Relaxed structures from a DFT study of CH3CHNHCH3 adsorbed on Ru(0001)

They can include metastable forms and reference structures, such as a clean host or a free molecule. Learned potentials proposed many of the starting structures, and made any amorphous part.

A slab (C3H8NRu64), relaxed in rev-vdW-DF2 with the first 32 atoms held:
76
Lattice="10.8425 0 0 -5.4212 9.3898 0 0 0 22.5" pbc="T T F"
Ru 0 1.565 6
Ru 2.711 1.565 6
Ru 5.421 1.565 6
Ru 8.132 1.565 6
Ru -1.355 3.912 6
Ru 1.355 3.912 6
Ru 4.066 3.912 6
Ru 6.777 3.912 6
Ru -2.711 6.26 6
Ru 0 6.26 6
Ru 2.711 6.26 6
Ru 5.421 6.26 6
Ru -4.066 8.607 6
Ru -1.355 8.607 6
Ru 1.355 8.607 6
Ru 4.066 8.607 6
Ru 1.355 0.783 8.138
Ru 4.066 0.783 8.138
Ru 6.777 0.783 8.138
Ru 9.487 0.783 8.138
Ru 0 3.13 8.138
Ru 2.711 3.13 8.138
Ru 5.421 3.13 8.138
Ru 8.132 3.13 8.138
Ru -1.355 5.477 8.138
Ru 1.355 5.477 8.138
Ru 4.066 5.477 8.138
Ru 6.777 5.477 8.138
Ru -2.711 7.825 8.138
Ru 0 7.825 8.138
Ru 2.711 7.825 8.138
Ru 5.421 7.825 8.138
Ru 0.005 1.562 10.267
Ru 2.717 1.561 10.267
Ru 5.425 1.558 10.271
Ru 8.142 1.566 10.262
Ru -1.349 3.907 10.252
Ru 1.364 3.907 10.276
Ru 4.069 3.904 10.278
Ru 6.796 3.904 10.255
Ru -2.7 6.261 10.264
Ru 0.009 6.256 10.268
Ru 2.72 6.253 10.272
Ru 5.426 6.262 10.265
Ru -4.061 8.603 10.263
Ru -1.352 8.605 10.274
Ru 1.361 8.6 10.267
Ru 4.073 8.602 10.271
Ru 6.779 0.736 12.316
Ru 1.354 0.779 12.338
Ru 4.057 0.767 12.332
Ru 9.495 0.779 12.329
Ru -0.01 3.126 12.33
Ru 2.692 3.124 12.335
Ru -1.322 5.486 12.317
Ru 1.361 5.473 12.336
Ru 4.041 5.484 12.324
Ru -2.704 7.842 12.328
Ru -0.002 7.817 12.332
Ru 2.714 7.819 12.331
Ru 5.414 7.846 12.327
Ru 5.432 3.122 12.351
Ru 8.092 3.129 12.401
Ru 6.784 5.491 12.361
C 7.003 3.453 14.245
H 5.886 3.144 14.26
N 6.958 4.926 14.447
H -2.944 5.244 14.717
H 4.961 5.132 15.095
H 7.528 1.601 15.245
C 7.607 2.683 15.421
C 5.968 5.427 15.427
H 8.676 2.923 15.529
H 6.02 6.523 15.454
H 7.093 2.915 16.372
H 6.161 5.017 16.432

A slab (C3H8NRu64), relaxed in rev-vdW-DF2 with the first 32 atoms held:
76
Lattice="10.8425 0 0 -5.4212 9.3898 0 0 0 22.5" pbc="T T F"
Ru 0 1.565 6
Ru 2.711 1.565 6
Ru 5.421 1.565 6
Ru 8.132 1.565 6
Ru -1.355 3.912 6
Ru 1.355 3.912 6
Ru 4.066 3.912 6
Ru 6.777 3.912 6
Ru -2.711 6.26 6
Ru 0 6.26 6
Ru 2.711 6.26 6
Ru 5.421 6.26 6
Ru -4.066 8.607 6
Ru -1.355 8.607 6
Ru 1.355 8.607 6
Ru 4.066 8.607 6
Ru 1.355 0.783 8.138
Ru 4.066 0.783 8.138
Ru 6.777 0.783 8.138
Ru 9.487 0.783 8.138
Ru 0 3.13 8.138
Ru 2.711 3.13 8.138
Ru 5.421 3.13 8.138
Ru 8.132 3.13 8.138
Ru -1.355 5.477 8.138
Ru 1.355 5.477 8.138
Ru 4.066 5.477 8.138
Ru 6.777 5.477 8.138
Ru -2.711 7.825 8.138
Ru 0 7.825 8.138
Ru 2.711 7.825 8.138
Ru 5.421 7.825 8.138
Ru 5.424 6.259 10.246
Ru 0.005 1.565 10.271
Ru 2.719 1.558 10.268
Ru 5.431 1.561 10.267
Ru 8.143 1.554 10.284
Ru -1.342 3.905 10.258
Ru 1.359 3.908 10.266
Ru 4.077 3.912 10.267
Ru 6.778 3.919 10.265
Ru -2.713 6.258 10.266
Ru 0.022 6.259 10.267
Ru 2.719 6.252 10.274
Ru -4.058 8.598 10.268
Ru -1.345 8.598 10.263
Ru 1.359 8.608 10.273
Ru 4.076 8.607 10.272
Ru 1.36 0.782 12.335
Ru 4.068 0.77 12.332
Ru 6.773 0.767 12.334
Ru 9.507 0.758 12.335
Ru 0.031 3.107 12.326
Ru 2.709 3.126 12.331
Ru 5.39 3.105 12.326
Ru 8.105 3.12 12.347
Ru -1.34 5.485 12.349
Ru 1.39 5.473 12.33
Ru 4.07 5.474 12.329
Ru 0.016 7.838 12.328
Ru 2.713 7.821 12.332
Ru 5.432 7.817 12.329
Ru -2.716 7.859 12.322
Ru 6.818 5.428 12.4
C 7.673 4.679 14.25
H 7.96 3.56 14.273
N -1.87 5.373 14.445
H -2.059 6.348 14.714
H -0.695 3.743 15.082
H 5.804 4.223 15.252
C -0.936 4.763 15.416
C 6.7 4.836 15.421
H -0.009 5.351 15.435
H 6.373 5.882 15.515
H 7.158 4.518 16.376
H -1.378 4.727 16.425

A slab (C3H8NRu64), relaxed in rev-vdW-DF2 with the first 32 atoms held:
76
Lattice="10.8425 0 0 -5.4212 9.3898 0 0 0 22.5" pbc="T T F"
Ru 0 1.565 6
Ru 2.711 1.565 6
Ru 5.421 1.565 6
Ru 8.132 1.565 6
Ru -1.355 3.912 6
Ru 1.355 3.912 6
Ru 4.066 3.912 6
Ru 6.777 3.912 6
Ru -2.711 6.26 6
Ru 0 6.26 6
Ru 2.711 6.26 6
Ru 5.421 6.26 6
Ru -4.066 8.607 6
Ru -1.355 8.607 6
Ru 1.355 8.607 6
Ru 4.066 8.607 6
Ru 1.355 0.783 8.138
Ru 4.066 0.783 8.138
Ru 6.777 0.783 8.138
Ru 9.487 0.783 8.138
Ru 0 3.13 8.138
Ru 2.711 3.13 8.138
Ru 5.421 3.13 8.138
Ru 8.132 3.13 8.138
Ru -1.355 5.477 8.138
Ru 1.355 5.477 8.138
Ru 4.066 5.477 8.138
Ru 6.777 5.477 8.138
Ru -2.711 7.825 8.138
Ru 0 7.825 8.138
Ru 2.711 7.825 8.138
Ru 5.421 7.825 8.138
Ru 0.004 1.56 10.268
Ru 2.717 1.563 10.266
Ru 5.418 1.556 10.272
Ru 8.135 1.56 10.263
Ru -1.352 3.912 10.264
Ru 1.367 3.907 10.271
Ru 4.068 3.907 10.27
Ru 6.784 3.917 10.26
Ru -2.707 6.26 10.253
Ru 0.008 6.252 10.271
Ru 2.704 6.258 10.278
Ru 5.442 6.253 10.266
Ru -4.058 8.599 10.269
Ru -1.35 8.603 10.273
Ru 1.366 8.605 10.27
Ru 4.073 8.602 10.268
Ru 1.356 0.785 12.335
Ru 4.049 0.755 12.333
Ru 6.785 0.758 12.322
Ru 9.482 0.782 12.335
Ru 0.007 3.125 12.335
Ru 2.689 3.116 12.33
Ru 8.183 3.118 12.31
Ru -1.356 5.47 12.325
Ru 1.333 5.471 12.335
Ru 4.038 5.498 12.328
Ru -2.711 7.825 12.332
Ru 0.008 7.827 12.332
Ru 2.701 7.841 12.327
Ru 5.435 7.851 12.323
Ru 5.433 3.125 12.366
Ru 6.74 5.445 12.426
N 5.84 3.49 14.466
C 6.176 4.947 14.465
H 4.078 5.683 14.478
H 6.724 2.972 14.564
H 7.104 5.105 15.043
C 5.052 5.787 15.034
H 5.323 6.852 15.009
H 3.895 3.371 15.312
H 4.855 1.876 15.372
C 4.901 2.968 15.484
H 4.795 5.522 16.077
H 5.24 3.224 16.502

A slab (C3H8NRu64), relaxed in rev-vdW-DF2 with the first 32 atoms held:
76
Lattice="10.8425 0 0 -5.4212 9.3898 0 0 0 22.5" pbc="T T F"
Ru 0 1.565 6
Ru 2.711 1.565 6
Ru 5.421 1.565 6
Ru 8.132 1.565 6
Ru -1.355 3.912 6
Ru 1.355 3.912 6
Ru 4.066 3.912 6
Ru 6.777 3.912 6
Ru -2.711 6.26 6
Ru 0 6.26 6
Ru 2.711 6.26 6
Ru 5.421 6.26 6
Ru -4.066 8.607 6
Ru -1.355 8.607 6
Ru 1.355 8.607 6
Ru 4.066 8.607 6
Ru 1.355 0.783 8.138
Ru 4.066 0.783 8.138
Ru 6.777 0.783 8.138
Ru 9.487 0.783 8.138
Ru 0 3.13 8.138
Ru 2.711 3.13 8.138
Ru 5.421 3.13 8.138
Ru 8.132 3.13 8.138
Ru -1.355 5.477 8.138
Ru 1.355 5.477 8.138
Ru 4.066 5.477 8.138
Ru 6.777 5.477 8.138
Ru -2.711 7.825 8.138
Ru 0 7.825 8.138
Ru 2.711 7.825 8.138
Ru 5.421 7.825 8.138
Ru 8.136 1.562 10.247
Ru -0.006 1.561 10.264
Ru 2.729 1.562 10.281
Ru 5.429 1.556 10.272
Ru -1.349 3.903 10.267
Ru 1.364 3.905 10.267
Ru 4.067 3.909 10.273
Ru 6.788 3.91 10.274
Ru 5.433 6.242 10.268
Ru -2.706 6.259 10.266
Ru 0.011 6.256 10.267
Ru 2.723 6.255 10.263
Ru -4.053 8.597 10.258
Ru -1.353 8.602 10.27
Ru 1.368 8.606 10.272
Ru 4.068 8.611 10.264
Ru 1.351 0.806 12.342
Ru 4.098 0.777 12.335
Ru 6.788 0.781 12.329
Ru 2.723 3.14 12.333
Ru 5.426 3.129 12.332
Ru 8.137 3.128 12.329
Ru 0.007 3.171 12.326
Ru 4.066 5.45 12.324
Ru -1.353 5.483 12.332
Ru 1.363 5.478 12.33
Ru 6.8 5.452 12.333
Ru -2.674 7.806 12.327
Ru 0 7.821 12.335
Ru 2.683 7.817 12.325
Ru 9.55 0.772 12.405
Ru 5.416 7.806 12.353
C -0.179 0.413 14.234
H 0.945 0.716 14.218
N 5.311 8.326 14.458
H 3.253 8.009 14.811
H -4.627 8.067 14.876
H -0.545 2.296 15.219
H 4.324 6.645 15.246
C 4.224 7.738 15.262
C -0.704 1.227 15.419
H 9.061 1.078 15.571
H 4.248 8.105 16.301
H -0.171 0.967 16.354

A slab (C3H8NRu64), relaxed in rev-vdW-DF2 with the first 32 atoms held:
76
Lattice="10.8425 0 0 -5.4212 9.3898 0 0 0 22.5" pbc="T T F"
Ru 0 1.565 6
Ru 2.711 1.565 6
Ru 5.421 1.565 6
Ru 8.132 1.565 6
Ru -1.355 3.912 6
Ru 1.355 3.912 6
Ru 4.066 3.912 6
Ru 6.777 3.912 6
Ru -2.711 6.26 6
Ru 0 6.26 6
Ru 2.711 6.26 6
Ru 5.421 6.26 6
Ru -4.066 8.607 6
Ru -1.355 8.607 6
Ru 1.355 8.607 6
Ru 4.066 8.607 6
Ru 1.355 0.783 8.138
Ru 4.066 0.783 8.138
Ru 6.777 0.783 8.138
Ru 9.487 0.783 8.138
Ru 0 3.13 8.138
Ru 2.711 3.13 8.138
Ru 5.421 3.13 8.138
Ru 8.132 3.13 8.138
Ru -1.355 5.477 8.138
Ru 1.355 5.477 8.138
Ru 4.066 5.477 8.138
Ru 6.777 5.477 8.138
Ru -2.711 7.825 8.138
Ru 0 7.825 8.138
Ru 2.711 7.825 8.138
Ru 5.421 7.825 8.138
Ru 4.071 8.601 10.248
Ru 0.003 1.555 10.262
Ru 2.717 1.565 10.264
Ru 5.43 1.563 10.269
Ru 8.148 1.551 10.264
Ru -1.347 3.918 10.26
Ru 1.371 3.921 10.267
Ru 4.075 3.904 10.275
Ru 6.776 3.919 10.28
Ru -2.7 6.253 10.27
Ru 0.006 6.253 10.266
Ru 2.716 6.26 10.272
Ru 5.433 6.257 10.272
Ru -4.064 8.608 10.271
Ru -1.351 8.606 10.267
Ru 1.367 8.604 10.267
Ru 1.377 0.754 12.323
Ru 4.064 0.785 12.332
Ru 6.744 0.754 12.326
Ru 2.736 3.14 12.324
Ru 5.41 3.129 12.332
Ru 8.115 3.106 12.344
Ru -1.352 5.515 12.327
Ru 1.371 5.504 12.332
Ru 4.069 5.475 12.333
Ru 6.771 5.502 12.336
Ru -2.706 7.824 12.335
Ru -0.005 7.821 12.331
Ru 2.713 7.826 12.33
Ru 5.419 7.833 12.327
Ru 9.474 0.838 12.407
Ru 0.022 3.131 12.352
C 9.219 1.985 14.232
H 8.393 2.807 14.217
N -0.379 2.785 14.458
H 0.927 1.164 14.818
H -0.609 3.699 14.871
H 7.773 0.725 15.217
C 0.672 2.141 15.266
H 1.567 2.776 15.252
C 8.776 1.125 15.419
H 9.447 0.269 15.574
H 0.341 1.98 16.304
H 8.731 1.718 16.352
